Relaxed structures from a DFT study of O on C's site next to O on C's site in SiC (P63mc); 4H polytype

They can include metastable forms, forms that only their symmetry keeps from distorting, and reference structures, such as a clean host or a free molecule. Many lattices were held, and may come from another functional. Learned potentials proposed many of the starting structures, and made any amorphous part.

A supercell with the defect (46 C, 2 O and 48 Si atoms, charge +2), relaxed in r2SCAN:
96
Lattice="9.2337 5.3311 0 -9.2337 5.3311 0 0 5.3311 10.0772" pbc="T T T"
Si -4.568 2.705 0.002
Si -1.506 2.684 0.015
Si 0.025 5.318 0.01
Si -3.099 5.378 0
Si -0.023 10.616 0.016
Si 3.898 2.488 0.131
Si 1.516 2.45 0.164
C 3.066 5.297 1.831
C -1.56 2.662 1.898
C -6.177 5.326 1.893
C -3.101 5.34 1.88
C -0.014 5.334 1.889
C 6.146 5.301 1.853
C -4.685 8.016 1.865
C -1.579 8.008 1.853
C 1.527 7.989 1.884
C 4.608 7.994 1.885
C -0.023 10.647 1.905
C 1.454 2.625 2.01
Si -4.63 4.444 2.519
Si -1.557 4.446 2.518
Si 1.509 4.425 2.522
Si 4.598 4.439 2.506
Si -3.116 7.114 2.484
Si -0.012 7.107 2.516
Si 3.068 7.105 2.507
Si 6.143 7.106 2.509
Si -1.55 9.766 2.528
Si 1.521 9.764 2.531
Si -0.058 1.752 2.58
Si -6.21 7.093 2.577
C -1.539 4.445 4.411
C 1.54 4.447 4.409
C -6.153 7.111 4.44
C -3.081 7.118 4.393
C 0.003 7.12 4.419
C 3.085 7.104 4.41
C 6.16 7.101 4.403
C -4.619 9.779 4.395
C -1.547 9.771 4.416
C 1.539 9.775 4.427
C 4.619 9.776 4.412
C -0.019 12.425 4.459
Si -3.074 5.341 5.017
Si 0.002 5.337 5.03
Si 3.077 5.329 5.033
Si -7.703 8.001 5.04
Si -4.61 8.01 5.03
Si -1.538 8.004 5.039
Si 1.555 8.002 5.045
Si 4.634 7.997 5.013
Si 7.69 8 5.037
Si -3.083 10.663 5.035
Si 3.081 10.673 5.022
Si -0.008 10.652 5.056
C 0.012 5.343 6.918
C -4.59 8.022 6.916
C -1.509 8.011 6.935
C 4.668 8.014 6.941
C -6.148 10.667 6.919
C -3.076 10.679 6.927
C 0.008 10.659 6.945
C 3.1 10.705 6.91
C 6.176 10.68 6.933
C -1.525 13.34 6.94
C 1.552 13.339 6.925
C 1.606 8.016 6.987
Si 3.165 8.957 7.447
Si -6.138 8.89 7.546
Si 6.21 8.919 7.498
Si -4.623 11.556 7.549
Si -1.535 11.554 7.549
Si 1.542 11.566 7.538
Si 4.646 11.594 7.531
Si 0.023 14.229 7.548
Si -1.51 6.242 7.55
Si 1.55 6.208 7.568
Si -3.053 8.907 7.557
Si 0.04 8.889 7.586
O 3.604 9.257 9.169
O 6.406 9.033 9.338
C -1.518 6.232 9.449
C -6.135 8.849 9.444
C 1.57 11.525 9.432
C -4.679 11.586 9.436
C -1.552 11.574 9.443
C 4.688 11.597 9.432
C 0.007 14.185 9.446
C 1.484 6.095 9.451
C -3.044 8.93 9.453
C 0.091 8.863 9.487
Si 3.154 10.791 10.046
Si -6.192 10.597 10.074
Si 6.205 10.734 10.07
Si -1.478 13.311 10.069
Si 1.557 13.313 10.076

A supercell with the defect (46 C, 2 O and 48 Si atoms, charge +2), relaxed in HSE06:
96
Lattice="9.2337 5.3311 0 -9.2337 5.3311 0 0 5.3311 10.0772" pbc="T T T"
Si -4.567 2.704 0.001
Si -1.505 2.684 0.014
Si 0.024 5.319 0.009
Si -3.101 5.378 0
Si -0.023 10.615 0.016
Si 3.893 2.489 0.131
Si 1.514 2.448 0.165
C 3.065 5.296 1.831
C -1.56 2.662 1.898
C -6.177 5.327 1.893
C -3.101 5.34 1.88
C -0.015 5.334 1.889
C 6.146 5.3 1.853
C -4.687 8.016 1.866
C -1.58 8.008 1.853
C 1.527 7.989 1.884
C 4.607 7.994 1.885
C -0.023 10.646 1.905
C 1.453 2.624 2.011
Si -4.63 4.444 2.519
Si -1.557 4.446 2.517
Si 1.509 4.425 2.521
Si 4.597 4.439 2.507
Si -3.117 7.114 2.485
Si -0.013 7.108 2.515
Si 3.067 7.104 2.506
Si 6.142 7.105 2.508
Si -1.55 9.766 2.528
Si 1.521 9.764 2.531
Si -0.059 1.751 2.582
Si -6.211 7.093 2.578
C -1.539 4.445 4.411
C 1.54 4.448 4.409
C -6.153 7.111 4.441
C -3.081 7.118 4.393
C 0.004 7.12 4.418
C 3.085 7.104 4.41
C 6.16 7.101 4.403
C -4.619 9.78 4.396
C -1.547 9.771 4.417
C 1.539 9.774 4.427
C 4.619 9.776 4.412
C -0.019 12.424 4.46
Si -3.074 5.341 5.017
Si 0.002 5.337 5.029
Si 3.077 5.329 5.033
Si -7.703 8.001 5.039
Si -4.61 8.01 5.03
Si -1.538 8.003 5.039
Si 1.555 8.002 5.046
Si 4.634 7.997 5.013
Si 7.689 8 5.037
Si -3.082 10.663 5.035
Si 3.081 10.672 5.022
Si -0.008 10.652 5.056
C 0.013 5.344 6.917
C -4.589 8.022 6.916
C -1.509 8.012 6.935
C 4.67 8.015 6.942
C -6.148 10.668 6.92
C -3.076 10.679 6.928
C 0.008 10.659 6.946
C 3.1 10.706 6.91
C 6.176 10.681 6.933
C -1.524 13.34 6.941
C 1.552 13.339 6.925
C 1.607 8.017 6.988
Si 3.166 8.958 7.448
Si -1.509 6.242 7.55
Si -6.137 8.89 7.546
Si 6.211 8.92 7.5
Si -4.623 11.556 7.549
Si -1.535 11.554 7.549
Si 1.542 11.567 7.537
Si 4.646 11.594 7.53
Si 0.025 14.23 7.548
Si 1.55 6.209 7.568
Si -3.053 8.907 7.557
Si 0.041 8.889 7.586
O 3.601 9.257 9.17
O 6.411 9.035 9.336
C -1.516 6.232 9.448
C -6.134 8.848 9.444
C 1.569 11.525 9.432
C -4.681 11.586 9.437
C -1.553 11.574 9.443
C 4.689 11.596 9.432
C 0.008 14.185 9.445
C 1.484 6.095 9.451
C -3.044 8.93 9.453
C 0.091 8.862 9.488
Si 3.155 10.79 10.044
Si -6.192 10.597 10.073
Si 6.207 10.732 10.068
Si -1.478 13.313 10.067
Si 1.557 13.312 10.075

A supercell with the defect (46 C, 2 O and 48 Si atoms, charge +2), relaxed in PBEsol:
96
Lattice="9.2337 5.3311 0 -9.2337 5.3311 0 0 5.3311 10.0772" pbc="T T T"
Si -4.566 2.705 0.003
Si -1.504 2.684 0.014
Si 0.021 5.32 0.009
Si -3.098 5.376 0
Si -0.023 10.617 0.017
Si 3.909 2.486 0.132
Si 1.515 2.457 0.159
C 3.064 5.297 1.834
C -1.559 2.663 1.898
C -6.176 5.329 1.891
C -3.1 5.339 1.881
C -0.015 5.335 1.889
C 6.146 5.301 1.856
C -4.679 8.017 1.868
C -1.579 8.008 1.856
C 1.527 7.99 1.884
C 4.606 7.994 1.886
C -0.022 10.648 1.905
C 1.456 2.628 2.009
Si -4.629 4.444 2.52
Si -1.557 4.446 2.518
Si 1.509 4.428 2.522
Si 4.599 4.441 2.51
Si -3.115 7.113 2.488
Si -0.013 7.109 2.516
Si 3.067 7.104 2.507
Si 6.143 7.105 2.509
Si -1.549 9.766 2.53
Si 1.522 9.765 2.531
Si -0.058 1.753 2.58
Si -6.207 7.096 2.574
C -1.539 4.445 4.411
C 1.54 4.448 4.409
C -6.152 7.112 4.44
C -3.08 7.117 4.395
C 0.004 7.12 4.418
C 3.085 7.103 4.409
C 6.161 7.1 4.402
C -4.619 9.78 4.397
C -1.546 9.771 4.417
C 1.539 9.775 4.426
C 4.619 9.776 4.413
C -0.019 12.424 4.46
Si -3.075 5.34 5.019
Si 0.001 5.337 5.029
Si 3.076 5.328 5.033
Si -7.703 8.002 5.038
Si -4.609 8.01 5.031
Si -1.538 8.003 5.04
Si 1.554 8.002 5.045
Si 4.634 7.996 5.012
Si 7.689 8 5.038
Si -3.082 10.662 5.036
Si 3.08 10.673 5.021
Si -0.008 10.652 5.056
C 0.012 5.343 6.917
C -4.59 8.022 6.917
C -1.509 8.011 6.936
C 4.667 8.01 6.938
C -6.148 10.666 6.919
C -3.076 10.678 6.927
C 0.007 10.659 6.945
C 3.097 10.707 6.909
C 6.174 10.68 6.934
C -1.525 13.339 6.942
C 1.552 13.34 6.924
C 1.603 8.015 6.985
Si 3.161 8.954 7.442
Si -6.138 8.89 7.546
Si 6.205 8.917 7.5
Si -4.623 11.553 7.547
Si -1.535 11.553 7.549
Si 1.54 11.567 7.537
Si 4.644 11.593 7.532
Si 0.023 14.231 7.548
Si -1.51 6.241 7.55
Si 1.55 6.208 7.566
Si -3.053 8.906 7.558
Si 0.039 8.889 7.585
O 3.61 9.259 9.165
O 6.394 9.024 9.345
C 1.487 6.099 9.448
C -1.516 6.232 9.448
C -6.134 8.848 9.444
C 1.565 11.526 9.432
C -4.673 11.584 9.435
C -1.552 11.571 9.443
C 4.688 11.597 9.432
C 0.007 14.185 9.445
C -3.041 8.929 9.453
C 0.092 8.864 9.486
Si 3.149 10.792 10.049
Si -6.189 10.599 10.073
Si 6.203 10.732 10.071
Si -1.48 13.31 10.07
Si 1.556 13.313 10.076

A supercell with the defect (46 C, 2 O and 48 Si atoms, charge +2), relaxed in RPBE:
96
Lattice="9.2337 5.3311 0 -9.2337 5.3311 0 0 5.3311 10.0772" pbc="T T T"
Si -4.566 2.706 0.003
Si -1.502 2.685 0.014
Si 0.022 5.319 0.009
Si -3.098 5.376 0
Si -0.023 10.617 0.016
Si 3.903 2.48 0.137
Si 1.518 2.453 0.162
C 3.064 5.298 1.835
C -1.559 2.663 1.897
C -6.175 5.329 1.892
C -3.1 5.34 1.881
C -0.015 5.335 1.889
C 6.146 5.302 1.856
C -4.677 8.017 1.868
C -1.578 8.007 1.856
C 1.527 7.99 1.884
C 4.607 7.994 1.886
C -0.022 10.648 1.905
C 1.455 2.629 2.011
Si -4.629 4.444 2.519
Si -1.557 4.446 2.518
Si 1.509 4.428 2.523
Si 4.598 4.441 2.509
Si -3.114 7.113 2.488
Si -0.013 7.109 2.516
Si 3.067 7.105 2.507
Si 6.143 7.105 2.509
Si -1.549 9.766 2.53
Si 1.522 9.765 2.531
Si -0.059 1.753 2.581
Si -6.207 7.096 2.574
C -1.539 4.445 4.411
C 1.54 4.448 4.409
C -6.152 7.113 4.439
C -3.08 7.118 4.395
C 0.004 7.12 4.418
C 3.085 7.104 4.409
C 6.16 7.1 4.402
C -4.619 9.78 4.397
C -1.546 9.771 4.417
C 1.539 9.775 4.425
C 4.619 9.776 4.412
C -0.018 12.424 4.46
Si -3.074 5.34 5.018
Si 0.001 5.337 5.029
Si 3.077 5.329 5.033
Si -7.703 8.002 5.038
Si -4.609 8.01 5.031
Si -1.538 8.003 5.04
Si 1.554 8.002 5.045
Si 4.634 7.996 5.011
Si 7.689 8 5.038
Si -3.082 10.663 5.035
Si 3.08 10.673 5.02
Si -0.008 10.652 5.056
C 0.012 5.343 6.916
C -4.59 8.022 6.917
C -1.509 8.012 6.936
C 4.667 8.01 6.937
C -6.148 10.667 6.919
C -3.076 10.678 6.927
C 0.008 10.658 6.945
C 3.097 10.708 6.908
C 6.174 10.68 6.934
C -1.525 13.338 6.941
C 1.552 13.34 6.924
C 1.603 8.014 6.983
Si 3.159 8.953 7.439
Si -6.138 8.89 7.546
Si 6.206 8.916 7.496
Si -4.622 11.554 7.548
Si -1.534 11.553 7.549
Si 1.54 11.567 7.537
Si 4.644 11.593 7.531
Si 0.023 14.231 7.548
Si -1.51 6.241 7.55
Si 1.55 6.208 7.565
Si -3.053 8.906 7.558
Si 0.04 8.889 7.585
O 3.599 9.255 9.168
O 6.387 9.019 9.349
C 1.486 6.098 9.446
C -1.516 6.232 9.448
C -6.134 8.849 9.443
C 1.565 11.527 9.432
C -4.67 11.584 9.435
C -1.551 11.57 9.443
C 4.687 11.599 9.432
C 0.007 14.186 9.445
C -3.04 8.929 9.453
C 0.096 8.863 9.486
Si -6.188 10.6 10.072
Si 6.203 10.735 10.072
Si 3.148 10.795 10.051
Si -1.478 13.308 10.071
Si 1.557 13.314 10.075
